Relaxed structures from a DFT study of SiClCH3 adsorbed on Ni/Si-terminated NiSi(111)

They can include metastable forms and reference structures, such as a clean host or a free molecule. Learned potentials proposed many of the starting structures, and made any amorphous part.

A slab (CClH3Ni42Si49), relaxed in rev-vdW-DF2 with the first 51 atoms held:
96
Lattice="12.2077 0 0 -3.6401 9.4845 0 0 0 25" pbc="T T F"
Si 10.925 0.632 6
Si 5.643 3.794 6
Si 0.36 6.955 6
Ni 10.224 2.833 6.214
Ni 4.942 5.995 6.214
Ni -0.341 9.156 6.214
Si 5.426 0.475 6.349
Si 0.144 3.637 6.349
Si 7.069 6.798 6.349
Si 1.746 1.488 6.425
Si 8.671 4.65 6.425
Si 3.389 7.811 6.425
Ni 3.874 2.291 6.56
Ni -1.409 5.453 6.56
Ni 5.516 8.614 6.56
Si 8.455 1.331 6.774
Si 3.172 4.492 6.774
Si -2.11 7.654 6.774
Ni 6.365 2.25 7.511
Ni 1.083 5.412 7.511
Ni 8.008 8.573 7.511
Ni -0.119 1.743 7.78
Ni 6.806 4.905 7.78
Ni 1.523 8.066 7.78
Si 9.998 2.662 8.517
Si 4.716 5.824 8.517
Si -0.567 8.985 8.517
Ni 2.372 1.702 8.731
Ni 9.297 4.863 8.731
Ni 4.015 8.025 8.731
Si 6.102 0.357 8.942
Si 4.499 2.505 8.866
Si 0.82 3.518 8.942
Si -0.783 5.667 8.866
Si 7.745 6.68 8.942
Si 6.142 8.828 8.866
Ni 8.229 1.16 9.077
Ni 2.947 4.321 9.077
Ni -2.336 7.483 9.077
Si 0.603 0.2 9.291
Si 7.528 3.361 9.291
Si 2.246 6.522 9.291
Ni 10.721 1.119 10.028
Ni 5.438 4.28 10.028
Ni 0.156 7.441 10.028
Ni 4.236 0.612 10.296
Ni -1.046 3.773 10.296
Ni 5.879 6.934 10.296
Si 2.147 1.531 11.033
Si 9.072 4.692 11.033
Si 3.789 7.854 11.033
Ni 6.717 0.566 11.234
Ni 8.376 6.882 11.217
Ni 1.431 3.724 11.258
Si 8.847 1.338 11.397
Si 3.575 4.495 11.416
Si -1.695 7.679 11.415
Si 5.185 2.369 11.511
Si -0.11 5.539 11.472
Si 6.822 8.687 11.469
Ni 0.389 0.005 11.571
Ni 7.323 3.194 11.609
Ni 2.02 6.329 11.585
Si -0.31 2.221 11.779
Si 6.601 5.399 11.784
Si 1.328 8.553 11.795
Ni 9.761 3.112 12.533
Ni 4.468 6.29 12.54
Ni -0.787 9.472 12.554
Ni -2.001 5.777 12.813
Ni 4.934 8.902 12.829
Ni 3.295 2.615 12.876
Si 6.589 0.306 13.638
Si 8.202 6.601 13.617
Si 1.239 3.446 13.666
Ni 0.418 5.672 13.713
Ni 7.381 8.826 13.69
Ni 5.783 2.541 13.75
Si 0.94 0.019 13.936
Si 9.507 1.188 13.936
Si 2.559 6.351 13.941
Ni -0.503 1.847 13.957
Si 4.206 4.398 14.046
Ni 6.39 5.038 13.952
Si -1.059 7.549 14.018
Ni 1.152 8.191 13.987
Si 7.933 3.301 14.111
Si 4.239 0.921 14.232
Si 5.84 7.228 14.23
Si -1.168 4.093 14.256
Si 9.392 3.899 15.95
Cl 8.999 5.765 16.841
H 9.817 1.699 17.043
C 9.534 2.703 17.39
H 8.568 2.642 17.915
H 10.293 3.066 18.098

A slab (CClH3Ni42Si49), relaxed in rev-vdW-DF2 with the first 51 atoms held:
96
Lattice="12.2077 0 0 -3.6401 9.4845 0 0 0 25" pbc="T T F"
Si 10.925 0.632 6
Si 5.643 3.794 6
Si 0.36 6.955 6
Ni 10.224 2.833 6.214
Ni 4.942 5.995 6.214
Ni -0.341 9.156 6.214
Si 5.426 0.475 6.349
Si 0.144 3.637 6.349
Si 7.069 6.798 6.349
Si 1.746 1.488 6.425
Si 8.671 4.65 6.425
Si 3.389 7.811 6.425
Ni 3.874 2.291 6.56
Ni -1.409 5.453 6.56
Ni 5.516 8.614 6.56
Si 8.455 1.331 6.774
Si 3.172 4.492 6.774
Si -2.11 7.654 6.774
Ni 6.365 2.25 7.511
Ni 1.083 5.412 7.511
Ni 8.008 8.573 7.511
Ni -0.119 1.743 7.78
Ni 6.806 4.905 7.78
Ni 1.523 8.066 7.78
Si 9.998 2.662 8.517
Si 4.716 5.824 8.517
Si -0.567 8.985 8.517
Ni 2.372 1.702 8.731
Ni 9.297 4.863 8.731
Ni 4.015 8.025 8.731
Si 6.102 0.357 8.942
Si 4.499 2.505 8.866
Si 0.82 3.518 8.942
Si -0.783 5.667 8.866
Si 7.745 6.68 8.942
Si 6.142 8.828 8.866
Ni 8.229 1.16 9.077
Ni 2.947 4.321 9.077
Ni -2.336 7.483 9.077
Si 0.603 0.2 9.291
Si 7.528 3.361 9.291
Si 2.246 6.522 9.291
Ni 10.721 1.119 10.028
Ni 5.438 4.28 10.028
Ni 0.156 7.441 10.028
Ni 4.236 0.612 10.296
Ni -1.046 3.773 10.296
Ni 5.879 6.934 10.296
Si 2.147 1.531 11.033
Si 9.072 4.692 11.033
Si 3.789 7.854 11.033
Ni 6.724 0.558 11.234
Ni 1.429 3.722 11.236
Ni 8.357 6.883 11.247
Si 8.858 1.354 11.407
Si 3.572 4.495 11.419
Si -1.713 7.679 11.408
Si 5.166 2.369 11.497
Si -0.115 5.541 11.466
Si 6.8 8.694 11.456
Ni 0.371 0.021 11.586
Ni 7.312 3.168 11.585
Ni 2.02 6.325 11.581
Si -0.327 2.231 11.797
Si 6.596 5.381 11.799
Si 1.328 8.547 11.789
Ni 4.479 6.291 12.537
Ni -0.789 9.457 12.531
Ni 9.774 3.138 12.579
Ni -2.005 5.796 12.825
Ni 3.268 2.614 12.867
Ni 4.93 8.928 12.86
Si 6.552 0.274 13.636
Si 1.217 3.447 13.617
Si 8.19 6.551 13.645
Ni 5.731 2.509 13.721
Ni 0.432 5.68 13.695
Ni 7.387 8.773 13.657
Si 2.569 6.341 13.942
Si -2.688 9.462 13.94
Si 9.526 1.211 13.959
Ni -0.486 1.777 14.028
Si 7.865 3.228 13.952
Si 4.201 4.39 14.037
Ni 6.405 5.008 13.991
Si -1.051 7.556 14.028
Ni 1.151 8.176 13.979
Si 4.196 0.902 14.229
Si 5.836 7.214 14.223
Si -1.182 4.188 14.293
Si -0.951 2.714 16.07
H 8.945 2.257 16.859
Cl 0.785 3.078 17.187
C 9.935 2.303 17.334
H 10.153 1.327 17.794
H 9.924 3.07 18.123

A slab (CClH3Ni42Si49), relaxed in rev-vdW-DF2 with the first 51 atoms held:
96
Lattice="12.2077 0 0 -3.6401 9.4845 0 0 0 25" pbc="T T F"
Si 10.925 0.632 6
Si 5.643 3.794 6
Si 0.36 6.955 6
Ni 10.224 2.833 6.214
Ni 4.942 5.995 6.214
Ni -0.341 9.156 6.214
Si 5.426 0.475 6.349
Si 0.144 3.637 6.349
Si 7.069 6.798 6.349
Si 1.746 1.488 6.425
Si 8.671 4.65 6.425
Si 3.389 7.811 6.425
Ni 3.874 2.291 6.56
Ni -1.409 5.453 6.56
Ni 5.516 8.614 6.56
Si 8.455 1.331 6.774
Si 3.172 4.492 6.774
Si -2.11 7.654 6.774
Ni 6.365 2.25 7.511
Ni 1.083 5.412 7.511
Ni 8.008 8.573 7.511
Ni -0.119 1.743 7.78
Ni 6.806 4.905 7.78
Ni 1.523 8.066 7.78
Si 9.998 2.662 8.517
Si 4.716 5.824 8.517
Si -0.567 8.985 8.517
Ni 2.372 1.702 8.731
Ni 9.297 4.863 8.731
Ni 4.015 8.025 8.731
Si 6.102 0.357 8.942
Si 4.499 2.505 8.866
Si 0.82 3.518 8.942
Si -0.783 5.667 8.866
Si 7.745 6.68 8.942
Si 6.142 8.828 8.866
Ni 8.229 1.16 9.077
Ni 2.947 4.321 9.077
Ni -2.336 7.483 9.077
Si 0.603 0.2 9.291
Si 7.528 3.361 9.291
Si 2.246 6.522 9.291
Ni 10.721 1.119 10.028
Ni 5.438 4.28 10.028
Ni 0.156 7.441 10.028
Ni 4.236 0.612 10.296
Ni -1.046 3.773 10.296
Ni 5.879 6.934 10.296
Si 2.147 1.531 11.033
Si 9.072 4.692 11.033
Si 3.789 7.854 11.033
Ni 6.736 0.558 11.208
Ni 1.434 3.729 11.235
Ni 8.355 6.887 11.259
Si 8.869 1.357 11.415
Si 3.564 4.502 11.394
Si -1.709 7.659 11.417
Si 5.179 2.364 11.472
Si -0.099 5.531 11.508
Si 6.811 8.699 11.476
Ni 0.376 0.008 11.585
Ni 7.31 3.168 11.572
Ni 2.039 6.36 11.612
Si -0.315 2.23 11.795
Si 6.617 5.384 11.777
Si 1.316 8.563 11.789
Ni 4.482 6.275 12.532
Ni -0.815 9.454 12.54
Ni 9.776 3.15 12.554
Ni 3.289 2.581 12.828
Ni 4.92 8.939 12.823
Ni -1.989 5.778 12.876
Si 6.545 0.297 13.581
Si 1.305 3.469 13.64
Ni 5.729 2.513 13.698
Ni 0.49 5.703 13.746
Si 8.16 6.605 13.667
Ni 7.344 8.832 13.714
Si 0.918 0.026 13.94
Si 7.861 3.188 13.938
Si 4.214 4.355 13.943
Si 9.511 1.234 14.014
Ni -0.487 1.868 13.987
Ni 6.418 5.013 13.951
Si -1.073 7.561 14.049
Ni 1.114 8.2 13.962
Si 2.642 6.426 14.102
Si 4.19 0.908 14.239
Si -1.048 4.082 14.233
Si 5.747 7.255 14.268
Si 4.045 7.173 15.928
H 7.337 0.135 16.361
C 3.691 8.699 16.962
Cl 4.222 5.616 17.326
H 2.71 8.602 17.451
H 4.464 8.78 17.742

A slab (CClH3Ni42Si49), relaxed in rev-vdW-DF2 with the first 51 atoms held:
96
Lattice="12.2077 0 0 -3.6401 9.4845 0 0 0 25" pbc="T T F"
Si 10.925 0.632 6
Si 5.643 3.794 6
Si 0.36 6.955 6
Ni 10.224 2.833 6.214
Ni 4.942 5.995 6.214
Ni -0.341 9.156 6.214
Si 5.426 0.475 6.349
Si 0.144 3.637 6.349
Si 7.069 6.798 6.349
Si 1.746 1.488 6.425
Si 8.671 4.65 6.425
Si 3.389 7.811 6.425
Ni 3.874 2.291 6.56
Ni -1.409 5.453 6.56
Ni 5.516 8.614 6.56
Si 8.455 1.331 6.774
Si 3.172 4.492 6.774
Si -2.11 7.654 6.774
Ni 6.365 2.25 7.511
Ni 1.083 5.412 7.511
Ni 8.008 8.573 7.511
Ni -0.119 1.743 7.78
Ni 6.806 4.905 7.78
Ni 1.523 8.066 7.78
Si 9.998 2.662 8.517
Si 4.716 5.824 8.517
Si -0.567 8.985 8.517
Ni 2.372 1.702 8.731
Ni 9.297 4.863 8.731
Ni 4.015 8.025 8.731
Si 6.102 0.357 8.942
Si 4.499 2.505 8.866
Si 0.82 3.518 8.942
Si -0.783 5.667 8.866
Si 7.745 6.68 8.942
Si 6.142 8.828 8.866
Ni 8.229 1.16 9.077
Ni 2.947 4.321 9.077
Ni -2.336 7.483 9.077
Si 0.603 0.2 9.291
Si 7.528 3.361 9.291
Si 2.246 6.522 9.291
Ni 10.721 1.119 10.028
Ni 5.438 4.28 10.028
Ni 0.156 7.441 10.028
Ni 4.236 0.612 10.296
Ni -1.046 3.773 10.296
Ni 5.879 6.934 10.296
Si 2.147 1.531 11.033
Si 9.072 4.692 11.033
Si 3.789 7.854 11.033
Ni 6.724 0.578 11.25
Ni 1.436 3.706 11.246
Ni 8.372 6.884 11.217
Si 8.87 1.348 11.42
Si 3.578 4.497 11.42
Si -1.706 7.662 11.436
Si 5.174 2.386 11.469
Si -0.109 5.529 11.455
Si 6.828 8.681 11.488
Ni 0.393 0.006 11.58
Ni 7.306 3.17 11.585
Ni 2.041 6.322 11.577
Si 1.364 8.544 11.733
Si -0.354 2.232 11.793
Si 6.627 5.395 11.794
Ni 4.518 6.29 12.528
Ni 9.739 3.154 12.553
Ni -0.816 9.43 12.592
Ni 4.95 8.925 12.842
Ni 3.281 2.596 12.854
Ni -1.985 5.774 12.851
Si 1.241 3.378 13.642
Si 8.215 6.638 13.624
Si 6.599 0.257 13.662
Ni 5.726 2.497 13.714
Ni 0.514 5.625 13.668
Ni 7.389 8.882 13.712
Si 0.894 0.423 13.875
Si 2.641 6.292 13.946
Ni 1.25 8.117 13.892
Si 9.429 1.24 14.048
Ni -0.653 1.984 13.994
Si 7.849 3.227 13.95
Si 4.246 4.376 14.023
Ni 6.436 5.032 13.986
Si -0.908 7.408 14.04
Si 4.242 0.863 14.125
Si 5.865 7.242 14.238
Si -1.116 4.16 14.258
Si -1.947 8.701 15.679
Cl 3.307 0.576 16.437
H 8.522 7.557 16.989
C -2.857 8.234 17.247
H -3.27 9.13 17.733
H -2.179 7.723 17.946

A slab (CClH3Ni42Si49), relaxed in rev-vdW-DF2 with the first 51 atoms held:
96
Lattice="12.2077 0 0 -3.6401 9.4845 0 0 0 25" pbc="T T F"
Si 10.925 0.632 6
Si 5.643 3.794 6
Si 0.36 6.955 6
Ni 10.224 2.833 6.214
Ni 4.942 5.995 6.214
Ni -0.341 9.156 6.214
Si 5.426 0.475 6.349
Si 0.144 3.637 6.349
Si 7.069 6.798 6.349
Si 1.746 1.488 6.425
Si 8.671 4.65 6.425
Si 3.389 7.811 6.425
Ni 3.874 2.291 6.56
Ni -1.409 5.453 6.56
Ni 5.516 8.614 6.56
Si 8.455 1.331 6.774
Si 3.172 4.492 6.774
Si -2.11 7.654 6.774
Ni 6.365 2.25 7.511
Ni 1.083 5.412 7.511
Ni 8.008 8.573 7.511
Ni -0.119 1.743 7.78
Ni 6.806 4.905 7.78
Ni 1.523 8.066 7.78
Si 9.998 2.662 8.517
Si 4.716 5.824 8.517
Si -0.567 8.985 8.517
Ni 2.372 1.702 8.731
Ni 9.297 4.863 8.731
Ni 4.015 8.025 8.731
Si 6.102 0.357 8.942
Si 4.499 2.505 8.866
Si 0.82 3.518 8.942
Si -0.783 5.667 8.866
Si 7.745 6.68 8.942
Si 6.142 8.828 8.866
Ni 8.229 1.16 9.077
Ni 2.947 4.321 9.077
Ni -2.336 7.483 9.077
Si 0.603 0.2 9.291
Si 7.528 3.361 9.291
Si 2.246 6.522 9.291
Ni 10.721 1.119 10.028
Ni 5.438 4.28 10.028
Ni 0.156 7.441 10.028
Ni 4.236 0.612 10.296
Ni -1.046 3.773 10.296
Ni 5.879 6.934 10.296
Si 2.147 1.531 11.033
Si 9.072 4.692 11.033
Si 3.789 7.854 11.033
Ni 6.718 0.565 11.245
Ni 8.364 6.878 11.237
Ni 1.429 3.718 11.25
Si 8.862 1.341 11.422
Si 3.573 4.494 11.414
Si -1.716 7.652 11.409
Si 5.173 2.376 11.48
Si -0.13 5.529 11.461
Si 6.807 8.69 11.494
Ni 7.302 3.163 11.591
Ni 2.028 6.323 11.566
Ni -3.266 9.483 11.552
Si -0.334 2.218 11.796
Si 6.617 5.383 11.791
Si 1.34 8.546 11.759
Ni 4.51 6.284 12.514
Ni -0.792 9.422 12.517
Ni 9.756 3.138 12.555
Ni 3.29 2.602 12.84
Ni -1.981 5.804 12.908
Ni 4.928 8.93 12.868
Si 1.274 3.379 13.649
Si 6.542 0.303 13.653
Ni 5.692 2.488 13.746
Ni 0.486 5.622 13.651
Si 8.208 6.604 13.652
Ni 7.394 8.836 13.716
Si 0.954 0.14 13.857
Si 2.627 6.242 13.929
Ni 1.257 8.092 13.911
Si 9.487 1.222 14.044
Ni -0.534 1.871 13.993
Si 7.836 3.157 13.953
Si 4.246 4.376 14.021
Ni 6.445 5.003 13.981
Si -0.993 7.552 14.07
Si -1.071 4.077 14.221
Si 5.856 7.213 14.223
Si 4.116 0.881 14.257
Si -0.342 8.924 15.969
H 1.149 0.461 16.774
Cl 1.214 8.165 17.178
C -1.634 9.442 17.24
H -1.987 8.55 17.779
H 2.482 0.64 17.96
